Relaxed structures from a DFT study of atomic H adsorbed on graphite(0001)

They can include metastable forms and reference structures, such as a clean host or a free molecule. Learned potentials proposed many of the starting structures, and made any amorphous part.

A slab (C150H, net moment 0.9 μB), relaxed in r2SCAN+rVV10 with the first 100 atoms held:
151
Lattice="12.2736 0 0 -6.1368 10.6293 0 0 0 24" pbc="T T F"
C 0 0 5
C 2.455 0 5
C 4.909 0 5
C 7.364 0 5
C 9.819 0 5
C 0 1.417 5
C 2.455 1.417 5
C 4.909 1.417 5
C 7.364 1.417 5
C 9.819 1.417 5
C -1.227 2.126 5
C 1.227 2.126 5
C 3.682 2.126 5
C 6.137 2.126 5
C 8.591 2.126 5
C -1.227 3.543 5
C 1.227 3.543 5
C 3.682 3.543 5
C 6.137 3.543 5
C 8.591 3.543 5
C -2.455 4.252 5
C 0 4.252 5
C 2.455 4.252 5
C 4.909 4.252 5
C 7.364 4.252 5
C -2.455 5.669 5
C 0 5.669 5
C 2.455 5.669 5
C 4.909 5.669 5
C 7.364 5.669 5
C -3.682 6.378 5
C -1.227 6.378 5
C 1.227 6.378 5
C 3.682 6.378 5
C 6.137 6.378 5
C -3.682 7.795 5
C -1.227 7.795 5
C 1.227 7.795 5
C 3.682 7.795 5
C 6.137 7.795 5
C -4.909 8.503 5
C -2.455 8.503 5
C 0 8.503 5
C 2.455 8.503 5
C 4.909 8.503 5
C -4.909 9.921 5
C -2.455 9.921 5
C 0 9.921 5
C 2.455 9.921 5
C 4.909 9.921 5
C 0 0 8.342
C 2.455 0 8.342
C 4.909 0 8.342
C 7.364 0 8.342
C 9.819 0 8.342
C 1.227 0.709 8.342
C 3.682 0.709 8.342
C 6.137 0.709 8.342
C 8.591 0.709 8.342
C 11.046 0.709 8.342
C -1.227 2.126 8.342
C 1.227 2.126 8.342
C 3.682 2.126 8.342
C 6.137 2.126 8.342
C 8.591 2.126 8.342
C 0 2.834 8.342
C 2.455 2.834 8.342
C 4.909 2.834 8.342
C 7.364 2.834 8.342
C 9.819 2.834 8.342
C -2.455 4.252 8.342
C 0 4.252 8.342
C 2.455 4.252 8.342
C 4.909 4.252 8.342
C 7.364 4.252 8.342
C -1.227 4.96 8.342
C 1.227 4.96 8.342
C 3.682 4.96 8.342
C 6.137 4.96 8.342
C 8.591 4.96 8.342
C -3.682 6.378 8.342
C -1.227 6.378 8.342
C 1.227 6.378 8.342
C 3.682 6.378 8.342
C 6.137 6.378 8.342
C -2.455 7.086 8.342
C 0 7.086 8.342
C 2.455 7.086 8.342
C 4.909 7.086 8.342
C 7.364 7.086 8.342
C -4.909 8.503 8.342
C -2.455 8.503 8.342
C 0 8.503 8.342
C 2.455 8.503 8.342
C 4.909 8.503 8.342
C -3.682 9.212 8.342
C -1.227 9.212 8.342
C 1.227 9.212 8.342
C 3.682 9.212 8.342
C 6.137 9.212 8.342
C 4.974 1.387 11.672
C 7.424 1.387 11.674
C 3.749 2.1 11.681
C 6.199 2.096 11.659
C 8.649 2.1 11.684
C 3.747 3.514 11.667
C 6.199 3.514 11.65
C 8.651 3.514 11.669
C -2.399 4.223 11.683
C 2.523 4.223 11.682
C 4.975 4.223 11.65
C 7.423 4.223 11.651
C -2.394 5.64 11.673
C 0.062 5.631 11.714
C 2.518 5.64 11.673
C 4.973 5.637 11.65
C 7.425 5.637 11.65
C -3.621 6.346 11.659
C -1.168 6.346 11.691
C 1.292 6.346 11.692
C 3.745 6.346 11.66
C 6.199 6.343 11.651
C -3.62 7.762 11.672
C -1.167 7.763 11.69
C 1.291 7.763 11.691
C 3.744 7.762 11.674
C 6.199 7.761 11.668
C -4.849 8.466 11.681
C -2.395 8.471 11.69
C 0.062 8.473 11.694
C 2.519 8.471 11.692
C 4.973 8.466 11.682
C -2.399 9.894 11.712
C 0.062 9.892 11.69
C 2.523 9.894 11.715
C -1.165 10.601 11.69
C 1.289 10.601 11.692
C 2.519 1.396 11.751
C 9.879 1.397 11.755
C -1.195 2.112 11.828
C 1.319 2.112 11.825
C -1.175 3.509 11.754
C 1.299 3.51 11.752
C 0.062 4.224 11.761
C -4.855 9.883 11.751
C 4.979 9.883 11.753
C -6.075 10.564 11.826
C -3.617 10.597 11.759
C 3.741 10.597 11.762
C 0.063 1.387 12.171
H 0.063 1.386 13.292

A slab (C150H, net moment 1 μB), relaxed in r2SCAN+rVV10 with the first 100 atoms held:
151
Lattice="12.2736 0 0 -6.1368 10.6293 0 0 0 24" pbc="T T F"
C 0 0 5
C 2.455 0 5
C 4.909 0 5
C 7.364 0 5
C 9.819 0 5
C 0 1.417 5
C 2.455 1.417 5
C 4.909 1.417 5
C 7.364 1.417 5
C 9.819 1.417 5
C -1.227 2.126 5
C 1.227 2.126 5
C 3.682 2.126 5
C 6.137 2.126 5
C 8.591 2.126 5
C -1.227 3.543 5
C 1.227 3.543 5
C 3.682 3.543 5
C 6.137 3.543 5
C 8.591 3.543 5
C -2.455 4.252 5
C 0 4.252 5
C 2.455 4.252 5
C 4.909 4.252 5
C 7.364 4.252 5
C -2.455 5.669 5
C 0 5.669 5
C 2.455 5.669 5
C 4.909 5.669 5
C 7.364 5.669 5
C -3.682 6.378 5
C -1.227 6.378 5
C 1.227 6.378 5
C 3.682 6.378 5
C 6.137 6.378 5
C -3.682 7.795 5
C -1.227 7.795 5
C 1.227 7.795 5
C 3.682 7.795 5
C 6.137 7.795 5
C -4.909 8.503 5
C -2.455 8.503 5
C 0 8.503 5
C 2.455 8.503 5
C 4.909 8.503 5
C -4.909 9.921 5
C -2.455 9.921 5
C 0 9.921 5
C 2.455 9.921 5
C 4.909 9.921 5
C 0 0 8.342
C 2.455 0 8.342
C 4.909 0 8.342
C 7.364 0 8.342
C 9.819 0 8.342
C 1.227 0.709 8.342
C 3.682 0.709 8.342
C 6.137 0.709 8.342
C 8.591 0.709 8.342
C 11.046 0.709 8.342
C -1.227 2.126 8.342
C 1.227 2.126 8.342
C 3.682 2.126 8.342
C 6.137 2.126 8.342
C 8.591 2.126 8.342
C 0 2.834 8.342
C 2.455 2.834 8.342
C 4.909 2.834 8.342
C 7.364 2.834 8.342
C 9.819 2.834 8.342
C -2.455 4.252 8.342
C 0 4.252 8.342
C 2.455 4.252 8.342
C 4.909 4.252 8.342
C 7.364 4.252 8.342
C -1.227 4.96 8.342
C 1.227 4.96 8.342
C 3.682 4.96 8.342
C 6.137 4.96 8.342
C 8.591 4.96 8.342
C -3.682 6.378 8.342
C -1.227 6.378 8.342
C 1.227 6.378 8.342
C 3.682 6.378 8.342
C 6.137 6.378 8.342
C -2.455 7.086 8.342
C 0 7.086 8.342
C 2.455 7.086 8.342
C 4.909 7.086 8.342
C 7.364 7.086 8.342
C -4.909 8.503 8.342
C -2.455 8.503 8.342
C 0 8.503 8.342
C 2.455 8.503 8.342
C 4.909 8.503 8.342
C -3.682 9.212 8.342
C -1.227 9.212 8.342
C 1.227 9.212 8.342
C 3.682 9.212 8.342
C 6.137 9.212 8.342
C 0.092 1.362 11.701
C 2.547 1.362 11.7
C 5.002 1.361 11.702
C 7.456 1.361 11.703
C 9.911 1.361 11.703
C -1.135 2.07 11.702
C 1.319 2.07 11.701
C 3.774 2.07 11.701
C 6.229 2.07 11.702
C 8.684 2.07 11.702
C -1.135 3.487 11.703
C 1.319 3.488 11.703
C 3.774 3.487 11.703
C 6.229 3.487 11.703
C 8.684 3.487 11.703
C -2.363 4.196 11.703
C 0.092 4.196 11.703
C 2.547 4.196 11.703
C 5.002 4.196 11.703
C 7.456 4.196 11.702
C -2.363 5.613 11.702
C 0.092 5.613 11.703
C 2.547 5.613 11.703
C 5.001 5.613 11.703
C 7.456 5.613 11.702
C -3.59 6.322 11.701
C -1.135 6.322 11.702
C 1.319 6.322 11.703
C 3.774 6.322 11.703
C 6.229 6.322 11.701
C -3.59 7.739 11.699
C -1.135 7.739 11.701
C 1.319 7.739 11.703
C 3.774 7.739 11.703
C 6.229 7.739 11.7
C -4.818 8.448 11.698
C -2.363 8.448 11.699
C 0.092 8.448 11.702
C 2.547 8.447 11.702
C 5.001 8.448 11.701
C -4.818 9.865 11.698
C -2.363 9.865 11.699
C 0.092 9.865 11.702
C 2.547 9.865 11.703
C 5.001 9.865 11.701
C -6.045 10.574 11.7
C -3.59 10.574 11.698
C -1.135 10.574 11.701
C 1.32 10.573 11.702
C 3.774 10.573 11.702
H -3.655 9.207 14.462
